Relaxed crystal structures

Ba3SrO4 (Pm-3m), relaxed in r2SCAN0:
{"group": "Pm-3m", "cell": {"a": 5.439}, "sites": [["Ba", "3c", 0, 0.5, 0.5], ["Sr", "1a", 0, 0, 0], ["O", "1b", 0.5, 0.5, 0.5], ["O", "3d", 0.5, 0, 0]]}

Ba23Sr8PdO32 (P4/mmm), relaxed in r2SCAN0:
{"group": "P4/mmm", "cell": {"a": 10.819, "c": 10.807}, "sites": [["Ba", "1a", 0, 0, 0], ["Ba", "1b", 0, 0, 0.5], ["Ba", "1c", 0.5, 0.5, 0], ["Ba", "2e", 0, 0.5, 0.5], ["Ba", "2f", 0, 0.5, 0], ["Ba", "8s", 0.2502, 0, 0.2514], ["Ba", "8t", 0.2545, 0.5, 0.2543], ["Sr", "4j", 0.2501, 0.2501, 0], ["Sr", "4k", 0.2587, 0.2587, 0.5], ["Pd", "1d", 0.5, 0.5, 0.5], ["O", "2g", 0, 0, 0.2507], ["O", "2h", 0.5, 0.5, 0.2735], ["O", "4i", 0, 0.5, 0.2532], ["O", "4l", 0.2509, 0, 0], ["O", "4m", 0.254, 0, 0.5], ["O", "4n", 0.2544, 0.5, 0], ["O", "4o", 0.2642, 0.5, 0.5], ["O", "8r", 0.251, 0.251, 0.2501]]}

Ba23Sr8PdO32 (Pmmm), no spin, relaxed in r2SCAN0:
{"group": "Pmmm", "cell": {"a": 10.749, "b": 10.972, "c": 10.746}, "sites": [["Ba", "1a", 0, 0, 0], ["Ba", "1b", 0.5, 0, 0], ["Ba", "1c", 0, 0, 0.5], ["Ba", "1d", 0.5, 0, 0.5], ["Ba", "1e", 0, 0.5, 0], ["Ba", "1f", 0.5, 0.5, 0], ["Ba", "1g", 0, 0.5, 0.5], ["Pd", "1h", 0.5, 0.5, 0.5], ["Ba", "4u", 0, 0.2486, 0.2522], ["Ba", "4v", 0.5, 0.2541, 0.2582], ["Ba", "4w", 0.2518, 0, 0.2517], ["Ba", "4x", 0.2552, 0.5, 0.2567], ["Sr", "4y", 0.251, 0.2501, 0], ["Sr", "4z", 0.2648, 0.2538, 0.5], ["O", "2i", 0.25, 0, 0], ["O", "2j", 0.2476, 0, 0.5], ["O", "2k", 0.2571, 0.5, 0], ["O", "2l", 0.2905, 0.5, 0.5], ["O", "2m", 0, 0.2528, 0], ["O", "2n", 0, 0.259, 0.5], ["O", "2o", 0.5, 0.2586, 0], ["O", "2p", 0.5, 0.2286, 0.5], ["O", "2q", 0, 0, 0.2499], ["O", "2r", 0, 0.5, 0.2561], ["O", "2s", 0.5, 0, 0.2465], ["O", "2t", 0.5, 0.5, 0.2987], ["O", "8A", 0.2514, 0.2523, 0.2502]]}

Ba23Sr8ScO32 (P4/mmm), relaxed in r2SCAN0:
{"group": "P4/mmm", "cell": {"a": 10.791, "c": 10.802}, "sites": [["Ba", "1a", 0, 0, 0], ["Ba", "1b", 0, 0, 0.5], ["Ba", "1c", 0.5, 0.5, 0], ["Ba", "2e", 0, 0.5, 0.5], ["Ba", "2f", 0, 0.5, 0], ["Ba", "8s", 0.2498, 0, 0.2506], ["Ba", "8t", 0.2539, 0.5, 0.254], ["Sr", "4j", 0.2502, 0.2502, 0], ["Sr", "4k", 0.2576, 0.2576, 0.5], ["Sc", "1d", 0.5, 0.5, 0.5], ["O", "2g", 0, 0, 0.2513], ["O", "2h", 0.5, 0.5, 0.2994], ["O", "4i", 0, 0.5, 0.2552], ["O", "4l", 0.2512, 0, 0], ["O", "4m", 0.2559, 0, 0.5], ["O", "4n", 0.2557, 0.5, 0], ["O", "4o", 0.2868, 0.5, 0.5], ["O", "8r", 0.2515, 0.2515, 0.2513]]}

RbBa23Sr8O32 (P4/mmm), relaxed in r2SCAN0:
{"group": "P4/mmm", "cell": {"a": 10.902, "c": 10.834}, "sites": [["Rb", "1a", 0, 0, 0], ["Ba", "1b", 0, 0, 0.5], ["Ba", "1c", 0.5, 0.5, 0], ["Ba", "1d", 0.5, 0.5, 0.5], ["Ba", "2e", 0, 0.5, 0.5], ["Ba", "2f", 0, 0.5, 0], ["Ba", "8s", 0.2536, 0, 0.2476], ["Ba", "8t", 0.2509, 0.5, 0.2495], ["Sr", "4j", 0.2479, 0.2479, 0], ["Sr", "4k", 0.2488, 0.2488, 0.5], ["O", "2g", 0, 0, 0.2751], ["O", "2h", 0.5, 0.5, 0.2505], ["O", "4i", 0, 0.5, 0.2518], ["O", "4l", 0.2582, 0, 0], ["O", "4m", 0.2509, 0, 0.5], ["O", "4n", 0.2508, 0.5, 0], ["O", "4o", 0.2502, 0.5, 0.5], ["O", "8r", 0.2489, 0.2489, 0.2499]]}

RbBa23Sr8O32 (P4/mmm), relaxed in r2SCAN:
{"group": "P4/mmm", "cell": {"a": 10.932, "c": 10.893}, "sites": [["Rb", "1a", 0, 0, 0], ["Ba", "1b", 0, 0, 0.5], ["Ba", "1c", 0.5, 0.5, 0], ["Ba", "1d", 0.5, 0.5, 0.5], ["Ba", "2e", 0, 0.5, 0.5], ["Ba", "2f", 0, 0.5, 0], ["Ba", "8s", 0.2478, 0, 0.2469], ["Ba", "8t", 0.2493, 0.5, 0.2498], ["Sr", "4j", 0.2489, 0.2489, 0], ["Sr", "4k", 0.2489, 0.2489, 0.5], ["O", "2g", 0, 0, 0.263], ["O", "2h", 0.5, 0.5, 0.2505], ["O", "4i", 0, 0.5, 0.2517], ["O", "4l", 0.2605, 0, 0], ["O", "4m", 0.2515, 0, 0.5], ["O", "4n", 0.2515, 0.5, 0], ["O", "4o", 0.2505, 0.5, 0.5], ["O", "8r", 0.2497, 0.2497, 0.2496]]}

Ba23Sr8AgO32 (P4/mmm), relaxed in r2SCAN0:
{"group": "P4/mmm", "cell": {"a": 10.852, "c": 10.787}, "sites": [["Ag", "1a", 0, 0, 0], ["Ba", "1b", 0, 0, 0.5], ["Ba", "1c", 0.5, 0.5, 0], ["Ba", "1d", 0.5, 0.5, 0.5], ["Ba", "2e", 0, 0.5, 0.5], ["Ba", "2f", 0, 0.5, 0], ["Ba", "8s", 0.2476, 0, 0.2438], ["Ba", "8t", 0.25, 0.5, 0.2486], ["Sr", "4j", 0.244, 0.244, 0], ["Sr", "4k", 0.2496, 0.2496, 0.5], ["O", "2g", 0, 0, 0.2064], ["O", "2h", 0.5, 0.5, 0.2506], ["O", "4i", 0, 0.5, 0.2499], ["O", "4l", 0.2537, 0, 0], ["O", "4m", 0.2429, 0, 0.5], ["O", "4n", 0.2489, 0.5, 0], ["O", "4o", 0.2489, 0.5, 0.5], ["O", "8r", 0.2487, 0.2487, 0.2505]]}

Ba23Sr8CdO32 (P4/mmm), relaxed in r2SCAN0:
{"group": "P4/mmm", "cell": {"a": 10.833, "c": 10.811}, "sites": [["Ba", "1a", 0, 0, 0], ["Ba", "1b", 0, 0, 0.5], ["Ba", "1c", 0.5, 0.5, 0], ["Ba", "2e", 0, 0.5, 0.5], ["Ba", "2f", 0, 0.5, 0], ["Ba", "8s", 0.2501, 0, 0.2512], ["Ba", "8t", 0.2532, 0.5, 0.254], ["Sr", "4j", 0.2501, 0.2501, 0], ["Sr", "4k", 0.2565, 0.2565, 0.5], ["Cd", "1d", 0.5, 0.5, 0.5], ["O", "2g", 0, 0, 0.2502], ["O", "2h", 0.5, 0.5, 0.2775], ["O", "4i", 0, 0.5, 0.252], ["O", "4l", 0.2509, 0, 0], ["O", "4m", 0.2527, 0, 0.5], ["O", "4n", 0.2547, 0.5, 0], ["O", "4o", 0.2587, 0.5, 0.5], ["O", "8r", 0.2508, 0.2508, 0.2497]]}

Ba23Sr8VO32 (P4/mmm), relaxed in r2SCAN0:
{"group": "P4/mmm", "cell": {"a": 10.808, "c": 10.804}, "sites": [["Ba", "1a", 0, 0, 0], ["Ba", "1b", 0, 0, 0.5], ["Ba", "1c", 0.5, 0.5, 0], ["Ba", "2e", 0, 0.5, 0.5], ["Ba", "2f", 0, 0.5, 0], ["Ba", "8s", 0.2502, 0, 0.2513], ["Ba", "8t", 0.2551, 0.5, 0.255], ["Sr", "4j", 0.2503, 0.2503, 0], ["Sr", "4k", 0.2594, 0.2594, 0.5], ["V", "1d", 0.5, 0.5, 0.5], ["O", "2g", 0, 0, 0.2509], ["O", "2h", 0.5, 0.5, 0.2842], ["O", "4i", 0, 0.5, 0.254], ["O", "4l", 0.2511, 0, 0], ["O", "4m", 0.2547, 0, 0.5], ["O", "4n", 0.2553, 0.5, 0], ["O", "4o", 0.2716, 0.5, 0.5], ["O", "8r", 0.2509, 0.2509, 0.2497]]}

Ba23Sr8CaO32 (P4/mmm), relaxed in r2SCAN0:
{"group": "P4/mmm", "cell": {"a": 10.835, "c": 10.831}, "sites": [["Ba", "1a", 0, 0, 0], ["Ba", "1b", 0, 0, 0.5], ["Ba", "1c", 0.5, 0.5, 0], ["Ba", "2e", 0, 0.5, 0.5], ["Ba", "2f", 0, 0.5, 0], ["Ba", "8s", 0.2501, 0, 0.2508], ["Ba", "8t", 0.2528, 0.5, 0.2526], ["Sr", "4j", 0.2501, 0.2501, 0], ["Sr", "4k", 0.2557, 0.2557, 0.5], ["Ca", "1d", 0.5, 0.5, 0.5], ["O", "2g", 0, 0, 0.2506], ["O", "2h", 0.5, 0.5, 0.2689], ["O", "4i", 0, 0.5, 0.2527], ["O", "4l", 0.2507, 0, 0], ["O", "4m", 0.2531, 0, 0.5], ["O", "4n", 0.2531, 0.5, 0], ["O", "4o", 0.2643, 0.5, 0.5], ["O", "8r", 0.2504, 0.2504, 0.2497]]}

Ba23Sr8LaO32 (P4/mmm), relaxed in r2SCAN0:
{"group": "P4/mmm", "cell": {"a": 10.841, "c": 10.851}, "sites": [["Ba", "1a", 0, 0, 0], ["Ba", "1b", 0, 0, 0.5], ["Ba", "1c", 0.5, 0.5, 0], ["Ba", "2e", 0, 0.5, 0.5], ["Ba", "2f", 0, 0.5, 0], ["Ba", "8s", 0.2495, 0, 0.2499], ["Ba", "8t", 0.2495, 0.5, 0.2495], ["Sr", "4j", 0.2496, 0.2496, 0], ["Sr", "4k", 0.2511, 0.2511, 0.5], ["La", "1d", 0.5, 0.5, 0.5], ["O", "2g", 0, 0, 0.2508], ["O", "2h", 0.5, 0.5, 0.2728], ["O", "4i", 0, 0.5, 0.2528], ["O", "4l", 0.2507, 0, 0], ["O", "4m", 0.2528, 0, 0.5], ["O", "4n", 0.2529, 0.5, 0], ["O", "4o", 0.2681, 0.5, 0.5], ["O", "8r", 0.2505, 0.2505, 0.2507]]}
